Relaxed structures: Pm-3m HoHg(111) on I4/mcm Hf2Ge(112)

2 cells of HoHg(111) on 1 of Hf2Ge(112), with [10-1] along [11-1]; the film is strained by +3.7% and +3.2% in the plane and −1.6% along its normal. The learned potential PET-MAD placed the film on the substrate, for up to three pairs of terminations. DFT then relaxed up to 6 Å on each side of the interface, with the rest of the substrate held and the rest of the film rigid, and the same atoms of each slab alone.

The interface (12 Ge, 24 Hf, 12 Hg and 12 Ho atoms), relaxed in r2SCAN+rVV10:
60
Lattice="5.3415 0 0 0 9.2995 0 0 0 40.32" pbc="T T F"
Hf 1.75 2.329 7.408
Hf 3.15 6.972 8.283
Ge 1.734 4.705 8.571
Ge 1.735 9.243 8.563
Hf 4.386 0.867 8.855
Hf 4.386 3.781 8.85
Hf 0.353 6.977 9.613
Hf 1.9 2.326 10.309
Hf 3.148 5.529 11.05
Hf 3.15 8.419 11.048
Ge 0.494 0.019 11.087
Ge 0.493 4.631 11.085
Hf 4.401 2.326 11.789
Hf 0.594 6.975 12.691
Ge 4.529 0 13.361
Hf 1.858 0.882 13.361
Hf 1.858 3.767 13.361
Ge 4.529 4.65 13.361
Hf 3.114 6.975 14.071
Hf 4.65 2.325 14.94
Ge 3.226 0.005 15.667
Ge 3.231 4.643 15.669
Hf 0.564 5.525 15.657
Hf 0.561 8.418 15.653
Hf 1.811 2.328 16.385
Hf 3.364 6.971 17.241
Ge 1.913 9.297 17.944
Hf 4.586 0.888 17.974
Hf 4.606 3.771 17.992
Ge 1.915 4.641 17.957
Hf 0.548 6.965 18.695
Hf 2.03 2.32 19.471
Hf 3.354 5.506 20.108
Hf 3.337 8.438 20.139
Ge 0.543 9.284 20.298
Ge 0.664 4.666 20.394
Ho 4.502 2.323 21.256
Ho 1.197 7.092 21.942
Hg 1.931 0.977 22.438
Hg 4.002 5.698 22.859
Ho 1.522 3.918 23.288
Ho 4.187 8.679 23.666
Hg 4.262 2.474 24.674
Hg 1.625 6.934 24.869
Ho 1.555 0.924 25.564
Ho 4.268 5.482 25.764
Hg 1.575 3.97 26.721
Hg 4.246 8.619 26.721
Ho 4.246 2.42 27.76
Ho 1.575 7.069 27.76
Hg 1.574 0.876 28.788
Hg 4.244 5.525 28.788
Ho 1.577 3.965 29.83
Ho 4.248 8.614 29.83
Hg 4.253 2.424 31.017
Hg 1.582 7.074 31.017
Ho 1.589 0.866 31.872
Ho 4.26 5.516 31.872
Hg 1.586 3.961 32.782
Hg 4.257 8.611 32.782

The strained slab of Pm-3m HoHg(111) alone (12 Hg and 12 Ho atoms), relaxed in r2SCAN+rVV10:
24
Lattice="5.3415 0 0 0 9.2995 0 0 0 25.6" pbc="T T F"
Ho 4.216 2.435 7.414
Ho 1.545 7.092 7.41
Hg 1.548 0.852 8.036
Hg 4.218 5.508 8.042
Ho 1.543 4.016 9.228
Ho 4.214 8.654 9.235
Hg 4.212 2.469 10.344
Hg 1.542 7.114 10.343
Ho 1.543 0.902 11.237
Ho 4.215 5.546 11.247
Hg 1.546 3.973 12.315
Hg 4.216 8.623 12.315
Ho 4.216 2.423 13.354
Ho 1.546 7.073 13.354
Hg 1.544 0.879 14.383
Hg 4.215 5.529 14.383
Ho 1.548 3.968 15.424
Ho 4.219 8.618 15.424
Hg 4.223 2.428 16.612
Hg 1.553 7.077 16.612
Ho 1.56 0.87 17.466
Ho 4.23 5.519 17.466
Hg 1.557 3.965 18.377
Hg 4.228 8.615 18.377

The interface (12 Ge, 24 Hf, 12 Hg and 12 Ho atoms), relaxed in r2SCAN+rVV10:
60
Lattice="5.3415 0 0 0 9.2995 0 0 0 38.4" pbc="T T F"
Hf 3.029 6.974 6.639
Ge 1.741 0.001 6.969
Ge 1.739 4.645 6.976
Hf 4.384 0.745 7.209
Hf 4.385 3.894 7.211
Hf 0.289 6.976 7.952
Hf 1.881 2.324 8.513
Ge 0.514 0.02 9.423
Ge 0.513 4.629 9.423
Hf 3.159 5.528 9.411
Hf 3.16 8.42 9.409
Hf 4.403 2.325 10.058
Hf 0.593 6.976 11.03
Ge 4.529 0 11.696
Hf 1.858 0.882 11.696
Hf 1.858 3.767 11.696
Ge 4.529 4.65 11.696
Hf 3.114 6.975 12.406
Hf 4.65 2.325 13.274
Ge 3.235 0 13.984
Ge 3.235 4.65 13.984
Hf 0.564 5.532 13.984
Hf 0.564 8.417 13.984
Hf 1.825 2.322 14.661
Hf 3.374 6.971 15.614
Hf 4.618 0.857 16.268
Hf 4.612 3.788 16.275
Ge 1.929 4.683 16.271
Ge 1.933 9.252 16.285
Hf 0.526 6.963 17.155
Hf 2.06 2.322 17.669
Hf 3.326 5.445 18.551
Hf 3.32 8.533 18.604
Ge 0.671 0.044 18.738
Ge 0.665 4.588 18.84
Hf 4.586 2.352 19.017
Ho 0.25 7 20.474
Ho 2.084 2.032 20.726
Hg 4.8 0.564 21.425
Hg 2.704 5.156 21.436
Ho 5.161 3.707 22.358
Ho 2.664 8.07 22.53
Hg 5.215 6.55 23.601
Hg 2.712 1.995 23.661
Ho 5.321 0.451 24.431
Ho 2.562 5.013 24.544
Hg 5.274 3.494 25.574
Hg 2.603 8.144 25.574
Ho 2.603 1.944 26.613
Ho 5.274 6.594 26.613
Hg 5.272 0.4 27.642
Hg 2.602 5.05 27.642
Ho 5.276 3.489 28.683
Ho 2.606 8.139 28.683
Hg 2.61 1.949 29.87
Hg 5.281 6.598 29.87
Ho 5.288 0.391 30.725
Ho 2.617 5.04 30.725
Hg 5.285 3.486 31.636
Hg 2.615 8.136 31.636

The interface (12 Ge, 24 Hf, 12 Hg and 12 Ho atoms), relaxed in r2SCAN+rVV10:
60
Lattice="5.3415 0 0 0 9.2995 0 0 0 38.4" pbc="T T F"
Ge 1.683 4.661 6.723
Ge 1.678 9.289 6.717
Hf 4.333 0.827 6.916
Hf 4.338 3.811 6.919
Hf 0.459 6.978 7.558
Hf 1.876 2.325 8.226
Ge 0.504 0.018 9.068
Ge 0.504 4.631 9.067
Hf 3.154 5.522 9.093
Hf 3.156 8.423 9.088
Hf 4.398 2.326 9.748
Hf 0.606 6.976 10.638
Ge 4.523 0.005 11.367
Hf 1.847 0.883 11.379
Hf 1.85 3.762 11.374
Ge 4.525 4.645 11.368
Hf 3.114 6.975 12.068
Hf 4.65 2.325 12.937
Ge 3.235 0 13.647
Ge 3.235 4.65 13.647
Hf 0.564 5.532 13.647
Hf 0.564 8.417 13.647
Hf 1.827 2.32 14.35
Hf 3.358 6.967 15.225
Hf 4.615 3.749 15.946
Ge 1.921 4.634 15.936
Ge 1.923 9.29 15.935
Hf 4.604 0.872 15.989
Hf 0.542 6.966 16.678
Hf 2.028 2.312 17.492
Hf 3.33 5.445 18.142
Hf 3.284 8.407 18.15
Ge 0.623 4.63 18.358
Ge 0.49 9.267 18.407
Hf 4.553 2.353 18.883
Hf 0.93 6.947 19.748
Hg 2.093 1.028 20.323
Hg 3.643 6.546 20.713
Ho 1.833 3.929 20.896
Ho 4.657 0.093 21.464
Hg 4.551 3.086 22.406
Hg 1.87 7.852 22.515
Ho 4.698 6.125 23.419
Ho 1.94 1.497 23.483
Hg 2.002 4.525 24.361
Hg 4.535 0 24.547
Ho 4.645 3.046 25.483
Ho 1.974 7.695 25.483
Hg 1.974 1.496 26.522
Hg 4.645 6.146 26.522
Ho 1.978 4.588 27.598
Ho 4.648 9.237 27.598
Hg 4.646 3.046 28.625
Hg 1.975 7.696 28.625
Ho 1.978 1.482 29.731
Ho 4.649 6.132 29.731
Hg 1.98 4.597 30.993
Hg 4.651 9.247 30.993
Ho 4.652 3.042 31.613
Ho 1.981 7.691 31.613

The strained slab of Pm-3m HoHg(111) alone (12 Hg and 12 Ho atoms), relaxed in r2SCAN+rVV10:
24
Lattice="5.3415 0 0 0 9.2995 0 0 0 25.6" pbc="T T F"
Hg 1.988 1.407 7.361
Hg 4.659 6.057 7.361
Ho 1.989 4.507 8.225
Ho 4.659 9.157 8.225
Hg 4.658 2.951 9.032
Hg 1.988 7.601 9.032
Ho 1.989 1.392 10.225
Ho 4.66 6.042 10.225
Hg 1.989 4.489 11.267
Hg 4.66 9.139 11.267
Ho 4.662 2.939 12.239
Ho 1.991 7.588 12.239
Hg 1.991 1.389 13.279
Hg 4.662 6.039 13.279
Ho 1.994 4.481 14.354
Ho 4.665 9.13 14.354
Hg 4.662 2.939 15.382
Hg 1.992 7.589 15.382
Ho 1.995 1.375 16.487
Ho 4.666 6.025 16.487
Hg 1.996 4.49 17.749
Hg 4.667 9.14 17.749
Ho 4.668 2.935 18.369
Ho 1.997 7.584 18.369
